Relaxed surfaces of NaNdS2 (R-3m)

Miller indices refer to the conventional cell with roughly a = 4.1 Å, c = 19.9 Å. A slab's termination, or an adsorbate's site, needn't be the most stable one. Unless it was free, the lattice is the bulk crystal's, which may come from another functional.

A (10-14) slab (5 Na, 5 Nd and 10 S atoms), relaxed in r2SCAN+rVV10:
20
Lattice="4.107 0 0 0 8.1175 0 0 0 27.1611" pbc="T T F"
S 0 4.019 7.732
Na 2.053 1.962 7.831
S 0 7.87 7.848
Nd 2.053 5.865 7.938
S 2.053 1.886 10.744
Na 0 3.958 10.665
S 2.053 6.064 10.666
Nd 0 8.061 10.661
S 0 0.016 13.516
Nd 2.053 1.981 13.581
S 0 3.945 13.645
Na 2.053 6.04 13.581
S 2.053 2.076 16.417
Na 0 0.004 16.496
Nd 0 4.018 16.5
S 2.053 6.015 16.495
Nd 2.053 6.214 19.223
Na 2.053 2 19.33
S 0 4.209 19.313
S 0 8.06 19.429

A (0001) slab (4 Na, 4 Nd and 8 S atoms), relaxed in r2SCAN+rVV10:
16
Lattice="4.107 0 0 0 7.1135 0 0 0 28.6964" pbc="T T F"
Na 0 0.049 8.163
S 2.053 5.971 9.433
S 0 2.335 9.536
Nd 0 4.714 10.994
Nd 2.053 1.206 11.112
S 2.053 3.597 12.603
S 0 7.068 12.634
Na 2.053 5.919 14.339
Na 0 2.38 14.357
S 2.053 1.231 16.062
S 0 4.702 16.094
Nd 0 7.093 17.584
Nd 2.053 3.585 17.702
S 2.053 5.964 19.16
S 0 2.328 19.263
Na 2.053 1.136 20.534

A (10-17) slab (14 Na, 14 Nd and 28 S atoms), relaxed in r2SCAN+rVV10:
56
Lattice="8.2139 0 0 -2.0535 10.5962 0 0 0 30.9999" pbc="T T F"
Na 6.159 10.237 7.913
S -0.045 8.472 8.38
S 4.153 8.47 8.382
Nd 2.052 6.65 8.994
Nd 6.163 6.586 9.088
S 0.025 4.772 9.329
S 4.082 4.788 9.342
Na 2.083 2.934 10.04
Na 6.127 2.924 10.034
S -0.002 0.832 10.483
S 4.109 0.843 10.594
Nd 0.023 9.531 10.989
Nd 4.084 9.527 10.993
S 2.051 7.602 11.559
S 6.164 7.618 11.612
Na 0.011 5.566 12.18
Na 4.096 5.568 12.181
S 2.051 3.573 12.82
S 6.163 3.576 12.808
Nd -0.001 1.668 13.272
Nd 4.108 1.658 13.294
S -0.009 10.356 13.736
S 4.116 10.353 13.74
Na 2.05 8.369 14.399
Na 6.164 8.373 14.402
S 0.005 6.367 15.033
S 4.102 6.357 15.001
Nd 2.055 4.447 15.507
Nd 6.159 4.457 15.493
S -0.005 2.537 15.967
S 4.112 2.547 15.999
Na 2.05 0.531 16.598
Na 6.164 0.534 16.601
S 2.044 9.147 17.26
S 6.17 9.144 17.264
Nd 0.001 7.236 17.728
Nd 4.106 7.245 17.706
S 2.051 5.328 18.191
S 6.163 5.331 18.179
Na -0.011 3.337 18.819
Na 4.118 3.336 18.819
S 2.05 1.286 19.388
S 6.163 1.301 19.441
Nd 2.076 9.973 20.007
Nd 6.137 9.969 20.011
S 4.105 8.06 20.406
S 0.002 8.072 20.517
Na 2.087 5.98 20.966
Na 6.131 5.97 20.96
S -0.025 4.132 21.671
S 4.131 4.116 21.658
Nd 2.051 2.317 21.912
Nd 6.162 2.254 22.006
S 0.045 0.432 22.62
S 4.061 0.434 22.618
Na 0.002 9.262 23.087

A (1 0 -1 10) slab (7 Na, 7 Nd and 14 S atoms), relaxed in r2SCAN+rVV10:
28
Lattice="4.107 0 0 0 13.5634 0 0 0 27.4722" pbc="T T F"
S 0 2.151 7.822
Nd 2.053 0.487 8.709
Na 0 7.196 8.806
S 2.053 5.556 9.421
S 0 12.246 9.36
Nd 0 3.646 10.093
Na 2.053 10.637 10.379
S 2.053 1.919 11.075
S 0 8.598 11.179
Na 0 0.02 11.99
Nd 2.053 6.736 12.015
S 0 4.96 12.735
S 2.053 11.696 12.99
Na 2.053 3.109 13.736
Nd 0 9.891 13.736
S 2.053 8.086 14.483
S 0 1.258 14.737
Na 0 6.198 15.482
Nd 2.053 13.045 15.457
S 0 11.183 16.293
S 2.053 4.299 16.397
Na 2.053 9.144 17.093
Nd 0 2.572 17.379
S 2.053 0.662 18.051
S 0 7.536 18.112
Na 0 12.586 18.667
Nd 2.053 5.731 18.764
S 0 4.067 19.65
